Relaxed surfaces of FeMn2N3 (C2/c)

Miller indices refer to the conventional cell with roughly a = 6.0 Å, b = 10.4 Å, c = 8.1 Å, beta = 90.2°. A slab's termination, or an adsorbate's site, needn't be the most stable one. Unless it was free, the lattice is the bulk crystal's, which may come from another functional.

A (130) slab (16 Fe, 32 Mn and 48 N atoms, net moment 3.2 μB), relaxed in r2SCAN:
96
Lattice="8.0555 0 0 0.0023 10.328 0 0 0 24.5235" pbc="T T F"
N 0.998 1.622 7.087
N 5.037 1.632 7.122
Mn 7.051 1.598 7.212
Fe 3.013 1.554 7.257
N 0.99 4.975 7.252
N 5.049 4.993 7.295
N 1.002 8.537 7.281
N 5.016 8.54 7.343
Mn 3.015 4.929 7.417
Mn 2.996 8.525 7.427
Mn 7.017 8.539 7.418
Fe 7.094 4.927 7.466
Mn 1.013 6.749 8.032
Fe 0.956 -0.001 8.108
Mn 5.036 0.023 8.124
N 3.027 6.73 8.126
Mn 5.076 6.736 8.098
N 7.055 6.736 8.138
Mn 1.001 3.282 8.209
Fe 5.02 3.323 8.228
N 3.05 10.269 8.242
N 7.01 10.282 8.226
N 2.976 3.215 8.294
N 7.089 3.246 8.265
N 0.974 6.84 10.165
Fe 3.055 6.769 10.197
Mn 7.047 6.803 10.189
N 5.071 6.88 10.175
N 1.039 10.285 10.203
N 5.003 10.265 10.226
N 1 3.425 10.28
Mn 2.987 3.393 10.281
N 5.031 3.399 10.273
Mn 7.027 3.41 10.315
Mn 3.016 10.219 10.255
Fe 7.084 10.198 10.27
Mn 1.018 1.634 11.242
Fe 0.983 5.218 11.215
Mn 5.036 5.195 11.216
Mn 1.01 8.556 11.222
Fe 5.005 8.602 11.249
N 3.025 1.638 11.259
Mn 5.063 1.64 11.263
N 7.054 1.621 11.267
N 3.055 5.139 11.251
N 7.014 5.129 11.267
N 2.984 8.499 11.263
N 7.087 8.531 11.268
Fe 3.053 1.726 13.275
N 0.971 1.797 13.255
N 5.074 1.829 13.26
Mn 7.048 1.772 13.302
Mn 3.022 5.133 13.307
Fe 7.075 5.11 13.309
N 1.044 5.199 13.257
N 5.003 5.189 13.272
N 1.004 8.707 13.256
Mn 2.995 8.688 13.26
N 5.033 8.69 13.264
Mn 7.04 8.694 13.281
Mn 1.031 6.918 14.208
Mn 5.07 6.935 14.243
N 7.058 6.903 14.243
N 7.019 0.043 14.321
Fe 0.974 0.13 14.253
N 3.055 0.063 14.298
Mn 5.042 0.109 14.268
N 2.987 3.448 14.348
Mn 1.01 3.525 14.334
Fe 5.003 3.559 14.326
N 3.027 6.929 14.251
N 7.084 3.488 14.358
N 5.082 7.113 16.229
N 1.048 0.046 16.297
N 5.008 0.059 16.282
Fe 3.038 7.005 16.295
Mn 7.057 7.046 16.315
N 0.968 7.082 16.258
Fe 7.099 0.001 16.416
N 1.002 3.592 16.385
Mn 2.981 3.592 16.425
N 5.031 3.598 16.397
Mn 3.022 10.305 16.4
Mn 7.044 3.579 16.491
Mn 1.041 1.789 17.105
Mn 5.062 1.803 17.096
Fe 0.964 5.401 17.057
Mn 5.042 5.399 17.106
N 3.042 1.788 17.18
N 7.056 1.791 17.243
N 3.009 5.335 17.229
N 7.068 5.353 17.271
Mn 1.007 8.73 17.312
Fe 5.044 8.774 17.267
N 3.021 8.696 17.402
N 7.059 8.706 17.437

A (001) slab (8 Fe, 16 Mn and 24 N atoms, net moment 0.4 μB), relaxed in r2SCAN:
48
Lattice="6.098 0 0 -3.2494 5.1601 0 0 0 28.451" pbc="T T F"
N 3.924 3.388 7.135
N 4.039 0.077 7.161
N 0.911 1.604 7.208
Mn 1.811 3.446 7.171
Fe -1.213 5.103 7.213
Mn -1.068 1.773 7.256
N 2.042 0.01 9.231
Mn 4.101 0.013 9.167
Mn 0.951 1.697 9.18
N -1.061 1.786 9.169
Fe -2.213 3.521 9.171
N 1.899 3.474 9.272
N 0.923 1.677 11.219
Fe 5.019 1.69 11.171
N 3.914 3.376 11.231
Mn 1.917 3.46 11.236
Mn -1.21 5.125 11.208
N 0.821 5.158 11.156
N 2.079 0.026 13.175
Mn 0.965 1.674 13.199
N -1.05 1.752 13.243
Mn -2.167 3.449 13.206
N 1.905 3.493 13.235
Fe 4.116 0.055 13.251
N 0.943 1.667 15.216
Mn 5.016 1.712 15.245
N 3.898 3.409 15.208
Fe -1.267 5.105 15.2
Mn 1.883 3.486 15.252
N 0.77 5.134 15.276
Mn 4.059 0.035 17.243
Mn 0.932 1.7 17.215
N -1.065 1.784 17.22
N 1.926 3.483 17.232
N 2.028 0.003 17.295
Fe -2.171 3.47 17.28
N 0.95 1.686 19.179
N 0.806 5.15 19.22
Fe 5.061 1.639 19.28
N 3.91 3.374 19.282
Mn 1.898 3.463 19.271
Mn -1.252 5.147 19.284
Fe 4.062 0.057 21.238
Mn 3.917 3.387 21.195
N 1.937 3.556 21.243
Mn 1.038 1.714 21.28
N -1.076 1.772 21.316
N -1.191 5.084 21.29
